Relaxed structures: C2/c GdNbO4(110) on F-43m CdTe(110)

3 cells of GdNbO4(110) on 3 of CdTe(110), with [1-12] along [001]; the film is strained by +0.2% and −3.5% in the plane and +1.5% along its normal. The learned potential PET-MAD placed the film on the substrate, for up to three pairs of terminations. DFT then relaxed up to 6 Å on each side of the interface, with the rest of the substrate held and the rest of the film rigid, and the same atoms of each slab alone.

The strained slab of C2/c GdNbO4(110) alone (24 Gd, 24 Nb and 96 O atoms), relaxed in r2SCAN+rVV10:
144
Lattice="0 6.5269 0 -13.8457 0 0 0 0 32" pbc="T T F"
O -9.68 2.044 6.735
O -0.449 4.219 6.735
O -5.064 6.395 6.735
Gd -5.713 2.026 7.184
Gd -10.328 4.202 7.184
Gd -1.098 6.377 7.184
O -13.287 1.348 7.392
O -4.057 3.523 7.392
O -8.672 5.699 7.392
O -1.922 1.93 7.715
O -6.537 4.105 7.715
O -11.153 6.281 7.715
Nb -9.248 0.858 8.064
Nb -0.017 3.034 8.064
Nb -4.632 5.21 8.064
O -7.475 1.494 8.394
O -12.09 3.669 8.394
O -2.86 5.845 8.394
O -4.744 1.506 9.027
O -9.359 3.682 9.027
O -0.129 5.858 9.027
Nb -12.263 0.131 9.217
Nb -3.033 2.307 9.217
Nb -7.648 4.482 9.217
O -10.312 1.208 9.671
O -1.082 3.383 9.671
O -5.697 5.559 9.671
O -12.861 1.716 10.091
O -3.63 3.892 10.091
O -8.245 6.068 10.091
Gd -6.528 1.044 10.532
O -2.323 1.155 10.487
Gd -11.143 3.219 10.532
O -6.938 3.331 10.487
Gd -1.913 5.395 10.532
O -11.553 5.507 10.487
O -4.803 1.958 11.789
Gd -0.617 2.065 11.768
O -9.418 4.133 11.789
Gd -5.232 4.24 11.768
O -0.188 6.309 11.789
Gd -9.847 6.416 11.768
O -8.101 1.389 12.245
O -12.716 3.565 12.245
O -3.486 5.74 12.245
O -10.669 1.925 12.55
O -1.439 4.101 12.55
O -6.054 6.276 12.55
Nb -4.032 0.866 13.06
Nb -8.647 3.041 13.06
Nb -13.262 5.217 13.06
O -2.336 1.571 13.307
O -6.952 3.747 13.307
O -11.567 5.923 13.307
O -13.482 1.548 13.843
O -4.252 3.724 13.843
O -8.867 5.899 13.843
Nb -7.168 0.074 14.088
Nb -11.783 2.249 14.088
Nb -2.553 4.425 14.088
O -5.142 1.191 14.599
O -9.757 3.366 14.599
O -0.526 5.542 14.599
O -7.711 1.725 14.906
O -12.326 3.9 14.906
O -3.095 6.076 14.906
Gd -1.337 1.052 15.371
O -10.967 1.157 15.351
Gd -5.952 3.227 15.371
O -1.737 3.333 15.351
Gd -10.567 5.403 15.371
O -6.352 5.508 15.351
Gd -9.285 2.078 16.633
Gd -0.055 4.253 16.633
Gd -4.67 6.429 16.633
O -13.498 1.972 16.653
O -4.267 4.147 16.653
O -8.882 6.323 16.653
O -2.908 1.403 17.102
O -7.523 3.578 17.102
O -12.138 5.754 17.102
O -5.476 1.938 17.407
O -10.091 4.114 17.407
O -0.861 6.29 17.407
Nb -12.684 0.879 17.917
Nb -3.454 3.055 17.917
Nb -8.069 5.231 17.917
O -10.989 1.585 18.163
O -1.758 3.761 18.163
O -6.374 5.936 18.163
O -8.289 1.561 18.699
O -12.905 3.737 18.699
O -3.674 5.913 18.699
Nb -1.975 0.087 18.944
Nb -6.59 2.263 18.944
Nb -11.205 4.439 18.944
O -13.794 1.204 19.456
O -4.564 3.38 19.456
O -9.179 5.556 19.456
O -2.517 1.738 19.762
O -7.133 3.914 19.762
O -11.748 6.09 19.762
Gd -10.008 1.064 20.207
O -5.792 1.163 20.194
Gd -0.778 3.24 20.207
O -10.407 3.339 20.194
Gd -5.393 5.415 20.207
O -1.177 5.515 20.194
Gd -4.086 2.087 21.438
Gd -8.701 4.263 21.438
Gd -13.316 6.439 21.438
O -8.318 1.971 21.473
O -12.933 4.147 21.473
O -3.703 6.322 21.473
O -11.606 1.403 21.859
O -2.376 3.579 21.859
O -6.991 5.755 21.859
O -0.3 1.908 22.295
O -4.915 4.084 22.295
O -9.531 6.26 22.295
Nb -7.583 0.821 22.724
Nb -12.199 2.997 22.724
Nb -2.968 5.173 22.724
O -5.868 1.597 22.913
O -10.483 3.773 22.913
O -1.253 5.949 22.913
O -3.139 1.639 23.559
O -7.754 3.815 23.559
O -12.37 5.99 23.559
Nb -10.592 0.075 23.906
Nb -1.362 2.251 23.906
Nb -5.977 4.426 23.906
O -8.674 1.2 24.241
O -13.289 3.376 24.241
O -4.058 5.551 24.241
O -11.145 1.754 24.601
O -1.914 3.93 24.601
O -6.529 6.105 24.601
Gd -4.9 1.077 24.718
Gd -9.515 3.252 24.718
Gd -0.284 5.428 24.718
O -0.919 1.027 25.201
O -5.534 3.203 25.201
O -10.149 5.379 25.201
